Relaxed structures from a DFT study of interstitial O near the interface of amorphous SiO2 on amorphous InGaZnO4

They can include metastable forms and reference structures, such as a clean host or a free molecule. Learned potentials proposed many of the starting structures, and made any amorphous part.

A periodic cell (Ga20In20O151Si35Zn20), relaxed in r2SCAN:
246
Lattice="11 0 0 0 11 0 0 0 26.3236" pbc="T T T"
O 7.696 10.146 0.104
Si 9.35 10.058 0.141
O 4.712 10.278 0.126
O 6.707 1.888 0.407
Zn 0.457 5.727 0.492
O 1.611 7.379 0.549
O 9.94 0.534 0.571
Zn 8.742 2.1 0.574
O 1.944 2.357 0.623
O 4.574 3.636 0.652
O 1.971 10.286 0.715
Ga 6.261 0.148 0.755
O 9.574 6.047 0.843
O 6.648 7.721 1.125
In 5.654 5.855 1.179
O 9.973 8.993 1.196
In 0.843 0.792 1.578
Zn 2.869 3.682 1.816
In 8.6 7.457 1.932
Ga 0.991 8.601 1.927
O 9.067 3.144 2.143
O 1.037 4.69 2.128
O 6.158 10.747 2.516
O 4.251 5.509 2.651
O 7.384 5.624 2.687
Zn 4.649 9.425 2.719
O 2.747 8.539 2.831
Ga 10.668 3.621 2.851
O 0.003 7.413 3.082
O 0.661 10.22 3.089
O 0.494 2.012 3.23
O 5.978 2.782 3.205
O 3.611 0.033 3.336
Zn 7.841 2.597 3.499
O 3.315 3.108 3.647
O 8.199 8.534 3.687
Ga 4.956 4.203 3.768
Zn 3.682 7.053 3.753
Zn 7.556 10.306 3.848
Zn 0.875 5.85 3.857
O 6.754 5.555 4.032
In 5.177 1.097 4.089
Ga 2.272 10.042 4.063
O 8.602 0.904 4.214
O 5.155 8.265 4.303
O 10.357 4.512 4.492
In 10.673 0.68 4.683
In 10.005 8.174 4.768
O 2.432 6.17 4.944
Zn 6.852 7.469 4.911
Ga 2.634 2.274 5.133
O 1.766 0.655 5.347
O 6.332 10.846 5.349
In 8.387 4.924 5.441
O 4.814 4.679 5.54
O 7.325 3.139 5.587
O 2.551 9.106 5.632
O 10.481 9.893 5.741
O 8.59 6.93 5.784
O 4.31 1.887 5.914
Zn 5.085 9.327 5.993
O 0.203 7.037 6.117
O 10.139 1.904 6.328
O 1.911 3.576 6.328
Zn 10.917 3.692 6.349
Ga 3.173 5.024 6.324
In 7.967 1.228 6.37
Ga 1.916 7.584 6.47
Ga 5.676 3.537 6.761
O 6.266 7.962 6.979
In 2.03 10.526 7.219
O 9.504 4.795 7.308
O 3.032 6.457 7.435
Ga 10.057 6.633 7.531
O 6.175 1.853 7.619
Zn 10.068 9.847 7.642
O 4.268 10.158 7.55
O 8.19 10.573 7.626
Ga 4.55 0.979 7.686
O 6.669 4.931 7.657
O 4.05 3.932 7.938
Ga 7.546 8.87 7.929
O 2.784 1.281 8.204
O 1.599 8.656 8.165
O 9.243 8.133 8.254
O 0.358 0.023 8.436
Zn 10.399 1.683 8.359
Ga 2.428 3.055 8.444
Zn 5.727 6.621 8.395
O 8.536 2.243 8.475
Ga 7.997 4.035 8.635
O 0.592 3.264 8.775
O 0.395 6.171 8.804
Ga 6.888 1.455 9.402
In 2.311 6.997 9.39
O 4.384 7.637 9.494
O 6.866 9.053 9.646
O 5.082 0.707 9.675
Ga 10.803 4.685 9.68
In 4.788 9.614 9.754
O 6.656 3.294 9.933
Zn 4.869 4.109 9.864
O 8.968 4.932 9.943
Zn 0.958 9.667 9.957
O 3.157 3.048 10.255
O 6.28 6.081 10.434
O 3.479 5.58 10.583
O 2.87 10.131 10.732
O 10.336 10.347 10.821
O 7.699 0.697 10.878
In 8.393 9.628 10.923
In 3.159 1.137 10.963
O 1.402 8.026 11.09
Ga 7.934 5.858 11.231
O 0.548 4.985 11.345
Ga 4.779 6.737 11.324
O 9.777 2.543 11.415
Zn 2.378 4.281 11.531
O 8.969 7.316 11.665
Ga 10.581 0.914 11.796
In 7.743 2.673 11.817
O 1.281 1.61 11.945
O 4.768 8.507 12.045
In 0.155 6.921 12.347
O 5.713 2.518 12.353
Zn 10.575 3.852 12.624
O 7.615 4.657 12.597
In 2.702 8.948 12.725
O 7.586 9.477 12.842
O 3.609 1.113 13.047
O 4.573 5.726 13.082
O 9.929 0.07 13.375
O 2.193 6.877 13.397
Si 5.11 1.541 13.536
O 2.456 4.176 13.462
Ga 5.761 9.203 13.532
O 10.232 5.52 13.645
Zn 8.52 7.897 13.564
O 5.932 0.138 13.654
Zn 7.912 0.222 13.688
O 10.416 8.408 13.683
O 1.374 10.187 13.752
In 5.958 4.226 13.902
Si 3.118 5.63 13.899
In 1.9 2.031 13.97
O 8.214 2.11 14.005
O 10.856 2.693 14.147
Si 10.835 9.909 14.124
O 6.639 7.753 14.4
O 4.079 9.219 14.512
O 5.099 2.535 14.785
Si 9.46 2.557 14.973
Si 9.754 5.465 15.189
O 8.651 6.661 15.416
O 9.082 4.038 15.53
O 6.359 5.3 15.547
O 3.424 5.646 15.49
Si 6.995 6.736 15.627
O 10.352 10.048 15.683
O 2.131 2.037 15.945
O 0.035 5.691 16.132
Si 4.047 9.698 16.078
O 9.702 1.558 16.217
O 5.374 10.599 16.278
O 2.732 10.527 16.494
O 7.889 10.758 16.495
Si 9.493 0.014 16.649
Si 3.589 5.115 17.017
O 6.638 7.416 17.047
Si 2.47 1.019 17.116
O 4.403 3.744 17.078
O 4.205 8.469 17.105
Si 6.501 0.183 17.255
O 6.314 1.784 17.406
O 2.088 4.939 17.628
Si 0.575 5.505 17.63
Si 4.961 2.522 17.944
Si 5.247 7.506 17.879
O 3.784 1.413 18
O 4.441 6.117 17.973
O 1.255 0.978 18.182
O 9.938 10.758 18.173
O 0.565 6.989 18.287
O 10.579 4.543 18.482
O 6.431 10.535 18.741
Si 10.926 0.722 19.03
O 10.058 2.065 19.289
O 5.721 8.072 19.333
O 5.338 3.067 19.433
O 2.596 8.086 19.626
Si 1.139 7.38 19.73
Si 10.316 3.58 19.754
Si 5.853 9.595 19.915
O 0.325 0.046 20.434
O 3.098 4.039 20.398
O 4.331 9.942 20.375
O 0.146 8.413 20.481
O 1.299 6.039 20.609
O 0.625 3.525 20.69
Si 4.67 3.836 20.668
O 9.067 4.117 20.668
O 5.272 5.33 20.884
Si 3.322 8.796 20.897
Si 1.755 4.577 21.093
Si 0.603 9.734 21.315
O 6.731 9.762 21.258
O 2.161 9.549 21.737
O 4.039 7.622 21.774
O 4.866 2.986 22.034
Si 5.016 6.373 22.093
Si 8.76 3.962 22.249
O 6.479 6.949 22.437
O 7.437 3.091 22.524
O 1.933 4.672 22.69
O 10.789 9.858 22.682
O 6.05 0.833 22.841
Si 6.726 10.365 22.781
O 8.897 8.05 22.913
Si 6.032 2.429 23.003
O 10.074 3.344 22.951
O 8.552 5.407 23.028
O 8.296 10.605 23.145
O 4.382 5.511 23.343
Si 7.849 6.878 23.252
Si 9.432 9.503 23.433
O 6.026 9.379 23.832
Si 2.939 4.976 23.903
O 5.697 2.837 24.538
Si 10.533 3.33 24.506
O 0.702 2.217 24.666
O 2.954 3.578 24.757
O 2.382 6.224 24.783
O 7.557 6.896 24.851
O 9.793 9.525 25.005
O 2.946 0.802 25.088
O 10.896 4.799 25.113
O 2.922 8.953 25.092
Si 2.192 2.252 25.332
O 9.115 3.047 25.293
In 8.673 5.174 25.586
In 6.117 8.436 25.601
Si 2.835 7.447 25.758
Si 3.13 10.374 25.894
Si 5.856 3.192 26.117
O 4.377 7.15 26.22
O 6.801 4.532 26.268

A periodic cell (Ga20In20O151Si35Zn20, charge +1, net moment 1 μB), relaxed in r2SCAN:
246
Lattice="11 0 0 0 11 0 0 0 26.3236" pbc="T T T"
Si 9.316 10.035 0.13
O 4.671 10.222 0.135
O 7.651 10.036 0.157
O 6.659 1.829 0.42
Zn 0.395 5.715 0.481
O 1.578 7.346 0.531
O 9.861 0.515 0.593
Zn 8.697 2.106 0.623
O 1.899 2.304 0.612
O 4.543 3.618 0.635
O 1.938 10.235 0.718
Ga 6.213 0.092 0.773
O 9.505 5.979 0.901
In 5.429 5.737 1.026
O 6.618 7.495 1.155
O 9.99 8.971 1.156
In 0.792 0.738 1.563
Zn 2.728 3.652 1.786
In 8.611 7.502 1.888
Ga 1.009 8.574 1.913
O 0.962 4.66 2.104
O 8.95 3.201 2.181
O 6.138 10.63 2.522
O 4.143 5.418 2.632
Zn 4.619 9.341 2.717
O 2.757 8.475 2.838
Ga 10.593 3.607 2.859
O 6.739 5.073 2.876
O 0.017 7.387 3.072
O 0.646 10.169 3.095
O 0.377 1.968 3.175
O 5.84 2.607 3.226
O 3.583 10.966 3.322
O 7.689 5.791 3.446
Zn 7.726 2.623 3.529
O 3.116 3.074 3.638
O 8.252 8.59 3.632
Ga 4.755 4.006 3.698
Zn 0.89 5.814 3.837
Zn 3.684 6.979 3.76
Zn 7.588 10.337 3.841
Ga 2.247 10.002 4.071
In 5.161 0.92 4.16
O 8.554 0.952 4.256
O 5.18 8.158 4.327
O 10.416 4.499 4.519
In 10.646 0.689 4.692
In 10.036 8.181 4.746
O 2.419 6.145 4.962
Zn 6.915 7.66 4.986
Ga 2.605 2.228 5.179
O 1.729 0.619 5.353
O 4.864 4.675 5.425
O 6.351 10.722 5.388
O 7.359 3.253 5.514
In 8.508 4.967 5.502
O 2.588 9.088 5.641
O 8.545 6.979 5.729
O 10.402 9.912 5.734
O 4.29 1.838 5.885
Zn 5.019 9.263 6.037
O 0.19 7.067 6.145
O 10.156 1.937 6.333
Ga 3.238 5.03 6.319
In 8.001 1.284 6.386
O 1.958 3.575 6.365
Zn 10.973 3.71 6.42
Ga 1.925 7.572 6.481
Ga 5.74 3.614 6.733
O 6.296 8.012 7.029
In 2.067 10.526 7.248
O 9.575 4.866 7.342
O 3.064 6.465 7.431
O 6.21 1.91 7.547
O 6.731 4.984 7.636
Ga 10.145 6.686 7.635
Zn 10.078 9.888 7.65
O 4.267 10.175 7.568
Ga 4.588 1 7.684
O 8.197 10.653 7.694
O 4.112 3.959 7.886
Ga 7.561 8.944 7.977
O 2.814 1.308 8.191
O 1.602 8.655 8.164
O 9.259 8.176 8.254
O 0.386 0.042 8.435
Zn 10.423 1.698 8.381
Ga 2.461 3.083 8.412
O 8.564 2.297 8.458
Zn 5.798 6.667 8.452
Ga 8.012 4.08 8.672
O 0.613 3.29 8.757
O 0.457 6.185 8.867
Ga 6.938 1.473 9.375
In 2.368 7.029 9.407
O 4.418 7.671 9.506
O 5.139 0.742 9.62
Ga 10.835 4.684 9.716
O 6.894 9.075 9.695
In 4.822 9.648 9.796
O 6.677 3.316 9.914
Zn 4.896 4.128 9.868
O 9.003 4.981 9.952
Zn 0.976 9.684 9.98
O 3.18 3.08 10.219
O 6.316 6.111 10.443
O 3.529 5.592 10.58
O 2.898 10.169 10.718
O 10.357 10.384 10.814
O 7.73 0.724 10.864
In 3.151 1.175 10.952
In 8.42 9.658 10.98
O 1.439 8.054 11.104
Ga 7.965 5.885 11.261
O 9.791 2.582 11.404
O 0.583 4.995 11.369
Ga 4.812 6.754 11.35
Zn 2.417 4.299 11.533
O 8.992 7.349 11.684
Ga 10.591 0.95 11.801
In 7.755 2.672 11.834
O 1.29 1.656 11.936
O 4.789 8.534 12.049
O 5.719 2.527 12.335
In 0.188 6.939 12.363
Zn 10.596 3.869 12.642
O 7.623 4.663 12.596
In 2.721 8.971 12.749
O 7.613 9.498 12.893
O 3.615 1.126 13.027
O 4.591 5.743 13.088
O 9.936 0.092 13.366
O 2.213 6.889 13.402
Si 5.115 1.553 13.522
O 2.481 4.183 13.459
O 10.235 5.542 13.645
Zn 8.549 7.911 13.599
Ga 5.775 9.214 13.554
O 5.934 0.15 13.653
O 10.449 8.434 13.681
O 1.388 10.235 13.742
Zn 7.916 0.23 13.773
In 5.972 4.234 13.911
Si 3.135 5.638 13.907
In 1.912 2.035 13.976
O 8.221 2.124 14.01
Si 10.851 9.941 14.12
O 10.864 2.699 14.152
O 6.636 7.748 14.397
O 4.081 9.221 14.517
O 5.103 2.545 14.771
Si 9.467 2.572 14.981
Si 9.76 5.48 15.191
O 8.657 6.68 15.415
O 9.085 4.054 15.526
O 3.433 5.643 15.496
O 6.376 5.298 15.556
Si 6.997 6.742 15.632
O 10.358 10.072 15.674
O 2.131 2.028 15.95
O 0.041 5.695 16.131
Si 4.041 9.687 16.091
O 9.697 1.571 16.224
O 5.375 10.579 16.287
O 2.726 10.517 16.498
O 7.886 10.765 16.476
Si 9.492 0.023 16.649
Si 3.585 5.1 17.022
O 6.632 7.42 17.048
Si 2.461 1.009 17.123
O 4.396 3.726 17.074
O 4.192 8.45 17.107
Si 6.5 0.168 17.264
O 6.305 1.767 17.417
O 2.081 4.927 17.627
Si 0.569 5.496 17.634
Si 4.951 2.509 17.95
Si 5.238 7.49 17.88
O 3.775 1.399 18.008
O 4.442 6.097 17.977
O 1.241 0.97 18.182
O 9.925 10.75 18.171
O 0.556 6.978 18.293
O 10.563 4.536 18.477
O 6.442 10.508 18.747
Si 10.911 0.715 19.03
O 10.034 2.055 19.278
O 5.708 8.048 19.337
O 5.324 3.06 19.437
O 2.586 8.067 19.633
Si 10.286 3.568 19.745
Si 1.126 7.368 19.737
Si 5.845 9.57 19.916
O 0.304 0.043 20.437
O 3.07 4.027 20.385
O 4.323 9.926 20.37
O 0.135 8.408 20.48
O 1.277 6.028 20.621
O 0.591 3.511 20.688
Si 4.641 3.822 20.666
O 9.033 4.095 20.665
O 5.243 5.315 20.9
Si 3.309 8.787 20.898
Si 1.726 4.557 21.081
Si 0.592 9.729 21.311
O 6.707 9.707 21.273
O 2.15 9.55 21.733
O 4.015 7.614 21.791
O 4.822 2.963 22.031
Si 4.984 6.358 22.105
Si 8.719 3.939 22.242
O 7.392 3.072 22.528
O 6.444 6.932 22.468
O 1.902 4.625 22.682
O 10.776 9.843 22.681
O 6.01 0.793 22.81
Si 6.703 10.333 22.784
O 8.872 8.037 22.912
Si 5.99 2.387 22.98
O 10.021 3.313 22.961
O 8.518 5.385 23.027
O 8.276 10.601 23.124
Si 7.83 6.86 23.249
O 4.348 5.488 23.356
Si 9.408 9.497 23.411
Si 2.902 4.94 23.89
O 6.038 9.366 23.881
O 5.645 2.756 24.53
Si 10.483 3.301 24.511
O 0.659 2.192 24.664
O 2.914 3.551 24.766
O 2.329 6.189 24.765
O 7.558 6.875 24.859
O 9.75 9.533 24.989
O 2.909 0.766 25.09
O 10.835 4.779 25.119
O 2.862 8.934 25.063
Si 2.15 2.216 25.318
O 9.079 3.012 25.322
In 8.63 5.145 25.592
In 6.143 8.382 25.636
Si 2.774 7.429 25.712
Si 3.095 10.337 25.887
Si 5.824 3.123 26.093
O 6.761 4.467 26.242
O 4.326 7.146 26.172

A periodic cell (Ga20In20O151Si35Zn20, charge +1, net moment 1 μB), relaxed in r2SCAN:
246
Lattice="11 0 0 0 11 0 0 0 26.3236" pbc="T T T"
Si 9.328 10.044 0.101
O 4.755 10.309 0.062
Zn 8.768 1.987 0.172
O 7.636 9.988 0.177
O 9.803 0.518 0.445
O 6.759 1.889 0.363
O 1.567 7.483 0.502
O 4.686 3.739 0.565
Zn 0.476 5.798 0.564
Ga 6.275 0.154 0.746
O 2.167 2.509 0.716
O 2.1 10.417 0.794
In 5.444 5.803 0.92
O 9.562 6.019 0.957
O 6.681 7.472 1.134
O 10.013 9.018 1.172
O 9.419 3.378 1.723
In 8.662 7.55 1.915
Ga 0.936 8.705 1.895
Zn 3.073 3.859 1.952
In 1.889 0.98 2.176
O 1.191 4.801 2.189
O 8.316 3.68 2.425
O 6.061 10.785 2.508
O 4.336 5.401 2.665
Zn 4.63 9.351 2.702
O 2.719 8.431 2.833
Ga 10.954 3.644 2.911
O 10.945 7.464 3.077
O 0.74 10.218 3.141
O 0.313 1.918 3.189
O 5.9 2.807 3.209
O 3.5 10.902 3.3
O 3.034 2.522 3.449
Zn 7.669 2.352 3.73
Zn 3.692 6.979 3.746
O 8.169 8.531 3.681
Ga 5.536 4.512 3.811
O 7.006 5.611 3.946
Zn 7.388 10.248 3.897
Zn 0.824 5.971 3.971
In 4.982 1.14 4.052
O 8.567 0.791 4.245
Ga 2.249 9.815 4.15
O 5.158 8.211 4.264
O 10.406 4.495 4.469
In 10.658 0.591 4.684
In 9.964 8.184 4.796
O 2.463 6.138 4.95
Zn 6.843 7.387 4.915
Ga 2.573 2.216 5.222
O 6.162 10.863 5.302
O 1.753 0.568 5.389
In 8.43 4.91 5.361
O 4.764 4.556 5.473
O 7.306 3.115 5.605
O 2.68 9.011 5.71
O 8.621 6.927 5.836
O 10.613 9.821 5.784
O 4.268 1.877 5.938
Zn 5.028 9.283 6.006
O 0.222 6.974 6.069
O 10.119 1.842 6.324
O 1.867 3.576 6.279
Ga 3.169 4.985 6.32
Zn 10.89 3.63 6.415
In 7.956 1.216 6.455
Ga 1.915 7.53 6.529
Ga 5.624 3.492 6.774
O 6.233 7.917 6.955
O 9.458 4.749 7.264
In 2.004 10.48 7.26
O 3.055 6.406 7.458
Ga 10.027 6.592 7.486
O 8.211 10.447 7.465
O 6.139 1.812 7.64
O 4.247 10.128 7.6
Ga 4.511 0.944 7.711
O 6.602 4.892 7.656
Zn 10.078 9.768 7.671
O 4.002 3.901 7.92
Ga 7.532 8.797 7.921
O 2.74 1.268 8.188
O 1.553 8.605 8.157
O 9.231 8.073 8.276
Zn 10.367 1.632 8.399
Zn 5.654 6.591 8.381
O 8.499 2.208 8.47
Ga 2.401 3.03 8.489
O 0.331 10.978 8.477
Ga 7.957 4.018 8.621
O 0.554 3.241 8.743
O 0.39 6.116 8.741
In 2.283 6.966 9.411
Ga 6.801 1.469 9.457
O 4.351 7.629 9.503
O 6.858 9.09 9.623
O 5.02 0.708 9.709
Ga 10.779 4.671 9.671
In 4.771 9.6 9.794
O 6.627 3.3 9.939
Zn 4.845 4.114 9.883
O 8.945 4.925 9.909
Zn 0.926 9.667 10.017
O 3.132 3.033 10.267
O 6.265 6.085 10.421
O 3.474 5.558 10.587
O 2.838 10.122 10.754
O 7.663 0.697 10.877
O 10.305 10.357 10.859
In 3.136 1.126 11.012
In 8.362 9.636 10.952
O 1.374 8.008 11.078
Ga 7.919 5.85 11.217
O 0.533 4.983 11.325
Ga 4.772 6.732 11.33
O 9.762 2.535 11.411
Zn 2.359 4.274 11.548
O 8.946 7.313 11.661
Ga 10.568 0.917 11.845
In 7.736 2.65 11.854
O 1.267 1.623 11.973
O 4.769 8.516 12.034
O 5.694 2.513 12.349
In 0.134 6.922 12.352
Zn 10.558 3.853 12.615
O 7.605 4.649 12.583
In 2.697 8.941 12.743
O 7.584 9.487 12.875
O 3.593 1.114 13.08
O 4.569 5.733 13.075
O 9.913 0.073 13.417
O 2.188 6.88 13.383
Si 5.102 1.544 13.546
O 2.452 4.185 13.473
Ga 5.757 9.203 13.538
O 10.222 5.517 13.636
Zn 8.506 7.887 13.567
O 5.926 0.144 13.66
O 10.402 8.408 13.685
O 1.361 10.182 13.743
Zn 7.902 0.208 13.81
In 5.955 4.234 13.906
Si 3.117 5.641 13.9
In 1.893 2.051 14.006
O 8.21 2.12 14.028
O 10.849 2.702 14.138
Si 10.83 9.902 14.14
O 6.616 7.734 14.387
O 4.074 9.217 14.507
O 5.098 2.546 14.787
Si 9.465 2.571 14.986
Si 9.76 5.481 15.187
O 8.647 6.67 15.4
O 9.101 4.053 15.546
O 3.433 5.674 15.485
O 6.366 5.293 15.554
Si 6.991 6.735 15.624
O 10.372 10.04 15.705
O 2.088 2.041 15.984
O 0.049 5.74 16.11
Si 4.048 9.698 16.077
O 9.728 1.566 16.219
O 5.383 10.59 16.267
O 7.897 10.785 16.43
O 2.74 10.537 16.486
Si 9.505 0.023 16.648
Si 3.596 5.135 17.012
O 6.646 7.427 17.039
Si 2.465 1.015 17.139
O 4.387 3.751 17.054
O 4.207 8.468 17.099
Si 6.513 0.193 17.226
O 6.313 1.792 17.372
O 2.094 4.977 17.62
Si 0.583 5.549 17.612
Si 4.965 2.536 17.919
Si 5.256 7.516 17.875
O 3.791 1.424 17.999
O 4.46 6.121 17.972
O 1.268 0.925 18.223
O 9.909 10.776 18.182
O 0.569 7.026 18.283
O 10.583 4.576 18.442
O 6.485 10.542 18.711
Si 10.909 0.727 19.043
O 10.072 2.096 19.261
O 5.735 8.092 19.323
O 5.372 3.106 19.39
O 2.607 8.148 19.592
Si 10.345 3.611 19.713
Si 1.166 7.413 19.718
Si 5.883 9.62 19.889
O 4.363 9.994 20.33
O 3.136 4.024 20.412
O 0.249 0.065 20.469
O 0.175 8.425 20.503
O 0.665 3.553 20.633
Si 4.72 3.873 20.633
O 9.115 4.161 20.645
O 1.373 6.065 20.579
O 5.271 5.389 20.834
Si 3.339 8.864 20.855
Si 1.79 4.595 21.068
O 6.751 9.78 21.24
Si 0.614 9.757 21.327
O 4.045 7.686 21.741
O 2.19 9.63 21.698
O 4.992 3.041 21.996
Si 5.015 6.43 22.042
Si 8.844 3.998 22.228
O 6.481 6.989 22.393
O 7.582 3.038 22.505
O 1.941 4.699 22.675
O 10.844 9.839 22.729
O 6.092 0.847 22.837
O 8.91 8.057 22.814
Si 6.764 10.377 22.763
O 10.221 3.49 22.916
Si 6.138 2.445 22.951
O 8.542 5.428 23.004
O 8.341 10.62 23.113
Si 7.855 6.907 23.185
O 4.393 5.576 23.307
Si 9.445 9.484 23.399
O 6.089 9.391 23.834
Si 2.949 5.057 23.871
O 5.806 2.888 24.486
Si 10.614 3.488 24.486
O 2.388 6.335 24.718
O 0.749 2.38 24.794
O 2.999 3.698 24.781
O 7.584 6.953 24.799
O 9.696 9.398 24.99
O 2.988 0.921 25.119
O 10.921 4.955 25.145
O 2.859 9.078 25.064
O 9.133 3.215 25.159
Si 2.259 2.376 25.415
In 8.726 5.308 25.559
In 6.196 8.46 25.621
Si 2.775 7.567 25.696
Si 3.156 10.471 25.883
Si 5.973 3.225 26.05
O 4.329 7.279 26.19
O 6.907 4.56 26.263

A periodic cell (Ga20In20O151Si35Zn20, charge +1, net moment 1 μB), relaxed in r2SCAN:
246
Lattice="11 0 0 0 11 0 0 0 26.3236" pbc="T T T"
Si 9.329 10.045 0.1
O 4.756 10.31 0.061
Zn 8.77 1.988 0.171
O 7.636 9.989 0.177
O 9.804 0.519 0.444
O 6.76 1.89 0.362
O 1.568 7.484 0.502
O 4.687 3.74 0.565
Zn 0.477 5.8 0.563
Ga 6.276 0.155 0.746
O 2.167 2.51 0.716
O 2.1 10.418 0.793
In 5.445 5.804 0.92
O 9.563 6.018 0.958
O 6.683 7.473 1.133
O 10.014 9.018 1.171
O 9.418 3.377 1.724
In 8.664 7.55 1.915
Ga 0.936 8.706 1.895
Zn 3.074 3.86 1.952
In 1.888 0.981 2.176
O 1.192 4.802 2.188
O 8.313 3.678 2.424
O 6.061 10.786 2.507
O 4.336 5.402 2.664
Zn 4.63 9.352 2.701
O 2.719 8.431 2.833
Ga 10.954 3.645 2.91
O 10.945 7.465 3.076
O 0.739 10.219 3.141
O 0.312 1.918 3.189
O 5.898 2.807 3.209
O 3.5 10.902 3.299
O 3.034 2.522 3.449
Zn 7.667 2.351 3.729
Zn 3.692 6.98 3.746
O 8.169 8.531 3.68
Ga 5.536 4.513 3.811
O 7.006 5.611 3.945
Zn 7.387 10.248 3.897
Zn 0.824 5.972 3.97
In 4.981 1.14 4.052
O 8.567 0.791 4.245
Ga 2.249 9.816 4.15
O 5.158 8.211 4.263
O 10.406 4.495 4.468
In 10.657 0.591 4.684
In 9.964 8.184 4.796
O 2.463 6.138 4.95
Zn 6.843 7.387 4.914
Ga 2.573 2.217 5.222
O 6.161 10.863 5.301
O 1.753 0.568 5.388
In 8.43 4.911 5.361
O 4.764 4.557 5.472
O 7.306 3.115 5.604
O 2.68 9.011 5.709
O 8.62 6.928 5.835
O 10.615 9.822 5.783
O 4.268 1.879 5.939
Zn 5.028 9.283 6.005
O 0.222 6.974 6.068
O 10.119 1.843 6.324
O 1.867 3.577 6.279
Ga 3.169 4.986 6.319
Zn 10.889 3.63 6.413
In 7.956 1.217 6.455
Ga 1.915 7.531 6.528
Ga 5.623 3.492 6.774
O 6.233 7.917 6.955
O 9.458 4.749 7.263
In 2.004 10.48 7.26
O 3.055 6.407 7.458
Ga 10.027 6.593 7.485
O 8.212 10.446 7.463
O 6.139 1.812 7.64
O 4.247 10.128 7.6
Ga 4.51 0.944 7.711
O 6.602 4.892 7.655
Zn 10.079 9.768 7.67
O 4.002 3.902 7.92
Ga 7.532 8.797 7.92
O 2.74 1.268 8.187
O 1.553 8.605 8.156
O 9.231 8.073 8.276
Zn 10.367 1.633 8.398
Zn 5.653 6.591 8.38
O 8.499 2.209 8.469
Ga 2.401 3.031 8.489
O 0.33 10.979 8.477
Ga 7.956 4.018 8.621
O 0.554 3.241 8.743
O 0.391 6.116 8.741
In 2.283 6.966 9.41
Ga 6.8 1.47 9.457
O 4.351 7.629 9.503
O 6.858 9.091 9.622
O 5.019 0.709 9.709
Ga 10.779 4.671 9.671
In 4.771 9.601 9.794
O 6.627 3.301 9.939
Zn 4.845 4.115 9.883
O 8.945 4.926 9.908
Zn 0.926 9.668 10.018
O 3.132 3.033 10.267
O 6.265 6.086 10.421
O 3.474 5.558 10.586
O 2.838 10.122 10.754
O 7.663 0.698 10.876
O 10.305 10.358 10.859
In 3.136 1.127 11.012
In 8.362 9.637 10.951
O 1.374 8.008 11.078
Ga 7.919 5.85 11.216
O 0.533 4.984 11.324
Ga 4.772 6.733 11.329
O 9.762 2.536 11.411
Zn 2.359 4.274 11.547
O 8.946 7.314 11.66
Ga 10.569 0.918 11.845
In 7.736 2.65 11.854
O 1.267 1.624 11.973
O 4.769 8.517 12.033
O 5.694 2.514 12.349
In 0.134 6.923 12.351
Zn 10.559 3.854 12.615
O 7.605 4.65 12.583
In 2.697 8.942 12.743
O 7.584 9.488 12.874
O 3.594 1.115 13.081
O 4.569 5.734 13.074
O 9.914 0.074 13.417
O 2.188 6.881 13.382
Si 5.102 1.545 13.546
O 2.453 4.185 13.473
Ga 5.757 9.204 13.538
O 10.222 5.518 13.635
Zn 8.506 7.888 13.566
O 5.926 0.144 13.66
O 10.402 8.408 13.685
O 1.362 10.182 13.743
Zn 7.903 0.209 13.81
In 5.955 4.234 13.906
Si 3.117 5.642 13.9
In 1.894 2.052 14.007
O 8.21 2.121 14.028
O 10.849 2.703 14.138
Si 10.83 9.903 14.14
O 6.616 7.735 14.387
O 4.074 9.218 14.507
O 5.098 2.547 14.787
Si 9.466 2.572 14.986
Si 9.761 5.481 15.187
O 8.647 6.671 15.4
O 9.101 4.054 15.546
O 3.433 5.674 15.484
O 6.366 5.294 15.554
Si 6.991 6.736 15.624
O 10.373 10.041 15.705
O 2.088 2.041 15.985
O 0.049 5.741 16.109
Si 4.049 9.699 16.076
O 9.729 1.566 16.218
O 5.384 10.59 16.266
O 7.898 10.786 16.429
O 2.741 10.537 16.486
Si 9.505 0.023 16.647
Si 3.596 5.135 17.011
O 6.646 7.428 17.038
Si 2.466 1.015 17.14
O 4.387 3.751 17.053
O 4.207 8.469 17.098
Si 6.514 0.194 17.226
O 6.314 1.792 17.372
O 2.094 4.978 17.619
Si 0.584 5.55 17.612
Si 4.966 2.537 17.918
Si 5.257 7.516 17.875
O 3.792 1.425 17.999
O 4.461 6.121 17.971
O 1.269 0.924 18.223
O 9.909 10.777 18.181
O 0.57 7.027 18.282
O 10.584 4.577 18.441
O 6.486 10.542 18.71
Si 10.91 0.728 19.042
O 10.074 2.097 19.259
O 5.735 8.093 19.322
O 5.373 3.107 19.389
O 2.607 8.149 19.591
Si 10.346 3.612 19.712
Si 1.167 7.414 19.718
Si 5.884 9.621 19.888
O 4.364 9.995 20.329
O 3.137 4.024 20.412
O 0.248 0.065 20.47
O 0.176 8.425 20.502
O 0.666 3.554 20.632
Si 4.721 3.874 20.633
O 9.116 4.162 20.645
O 1.374 6.066 20.578
O 5.271 5.39 20.833
Si 3.339 8.865 20.854
Si 1.792 4.595 21.068
O 6.751 9.781 21.24
Si 0.615 9.758 21.327
O 4.045 7.687 21.74
O 2.19 9.631 21.697
O 4.994 3.041 21.995
Si 5.016 6.431 22.041
Si 8.845 3.998 22.227
O 6.481 6.99 22.393
O 7.583 3.038 22.505
O 1.942 4.7 22.675
O 10.845 9.839 22.729
O 6.093 0.848 22.838
O 8.911 8.058 22.812
Si 6.764 10.377 22.762
O 10.222 3.491 22.916
Si 6.139 2.446 22.951
O 8.542 5.429 23.003
O 8.342 10.62 23.113
Si 7.856 6.908 23.184
O 4.393 5.576 23.306
Si 9.446 9.484 23.398
O 6.089 9.392 23.833
Si 2.949 5.058 23.871
O 5.807 2.89 24.485
Si 10.615 3.49 24.486
O 2.389 6.337 24.717
O 0.75 2.382 24.794
O 2.999 3.7 24.781
O 7.585 6.954 24.798
O 9.696 9.398 24.989
O 2.989 0.922 25.119
O 10.922 4.957 25.143
O 2.86 9.079 25.063
O 9.134 3.217 25.159
Si 2.26 2.378 25.415
In 8.727 5.31 25.559
In 6.197 8.461 25.62
Si 2.776 7.569 25.696
Si 3.157 10.472 25.883
Si 5.974 3.226 26.05
O 4.33 7.28 26.189
O 6.909 4.561 26.263
